Relaxed structures: amorphous Al73Hf27 oxide

A learned potential made each cell by melting and quenching, and DFT then relaxed it at 0 K.

A cell of the glass, with its volume free (Al28Hf11O64), relaxed in r2SCAN+rVV10:
103
Lattice="10.345 0 0 0 10.345 0 0 0 10.345" pbc="T T T"
O 9.997 0.179 0.142
O 5.676 5.958 0.106
Al 2.446 3.581 0.226
O 0.492 7.544 0.208
O 5.761 8.577 0.519
Hf 5.707 0.663 0.554
Al 9.506 3.681 0.688
O 3.393 7.023 0.681
O 7.643 0.362 0.781
O 0.857 2.616 0.761
Hf 6.14 4.171 0.82
O 3.231 2.303 1.222
O 2.122 5.055 1.227
Al 0.332 9.052 1.167
Al 0.857 6.249 1.415
Hf 3.644 8.861 1.444
O 1.872 9.907 1.4
O 7.592 7.159 1.547
O 9.817 5.195 1.616
O 8.627 2.577 1.677
Al 1.842 1.337 1.946
Al 9.067 0.778 1.961
O 4.522 4.328 2.067
Al 3.64 5.831 2.14
Al 6.29 8.211 2.262
O 9.404 9.311 2.334
O 5.816 2.015 2.418
Al 8.343 5.83 2.373
O 5.24 9.901 2.383
O 7.178 4.548 2.586
O 0.95 7.462 2.671
O 0.308 1.239 2.828
Al 4.091 2.664 2.788
O 4.955 7.119 2.789
Al 7.73 2.985 3.221
O 3.053 1.174 3.336
O 8.196 1.221 3.557
O 3.196 8.684 3.594
O 7.194 8.944 3.645
O 2.959 5.925 3.837
Al 8.888 8.376 3.76
Hf 6.375 0.508 3.886
O 1.455 3.551 3.855
O 8.812 6.527 3.927
Al 0.216 2.433 4.096
O 9.12 3.588 4.352
O 4.055 3.333 4.462
Al 3.287 10.237 4.5
Al 4.335 7.049 4.561
Hf 1.484 7.74 4.6
O 6.741 2.862 4.839
Al 2.624 4.371 4.773
O 10.032 8.753 5.041
O 4.873 0.263 5.215
Al 9.338 5.239 5.246
O 5.275 5.578 5.262
Al 5.391 3.833 5.454
O 1.959 9.734 5.535
O 10.22 1.5 5.581
O 0.6 6.045 5.565
O 5.5 8.021 5.578
O 7.343 0.56 5.879
O 3.027 7.326 5.876
Hf 8.39 2.258 6.088
O 7.876 5.377 6.303
O 2.477 4.225 6.555
Hf 0.303 10.12 6.585
Hf 6.277 6.555 6.745
O 9.912 4.056 6.785
Hf 6.04 9.658 6.771
O 7.526 8.242 6.926
O 5.125 3.614 7.193
Al 1.037 5.2 7.154
Al 3.324 7.758 7.549
O 4.251 9.346 7.524
O 7.46 2.915 7.725
O 10.246 8.549 7.809
Al 3.42 3.365 7.921
O 1.613 0.586 7.981
O 9.258 0.807 8.027
O 4.106 1.633 8.149
O 4.714 6.775 8.109
Al 8.732 7.638 8.107
O 2.103 6.275 8.228
Al 5.85 2.213 8.272
Hf 8.499 4.64 8.311
O 9.936 6.183 8.3
Al 3.248 0.012 8.577
O 7.365 6.404 8.61
O 6.548 0.413 8.656
Al 0.98 7.531 8.849
O 2.379 8.643 8.803
O 1.916 3.081 8.887
Hf 0.454 1.689 9.22
O 9.677 3.325 9.297
O 3.834 4.328 9.537
O 8.158 8.541 9.526
Al 8.3 10.311 9.458
Al 4.093 6.06 9.607
O 5.899 2.519 10.044
Al 6.911 7.326 10.191
O 7.95 4.578 10.339
O 3.929 10.272 10.266
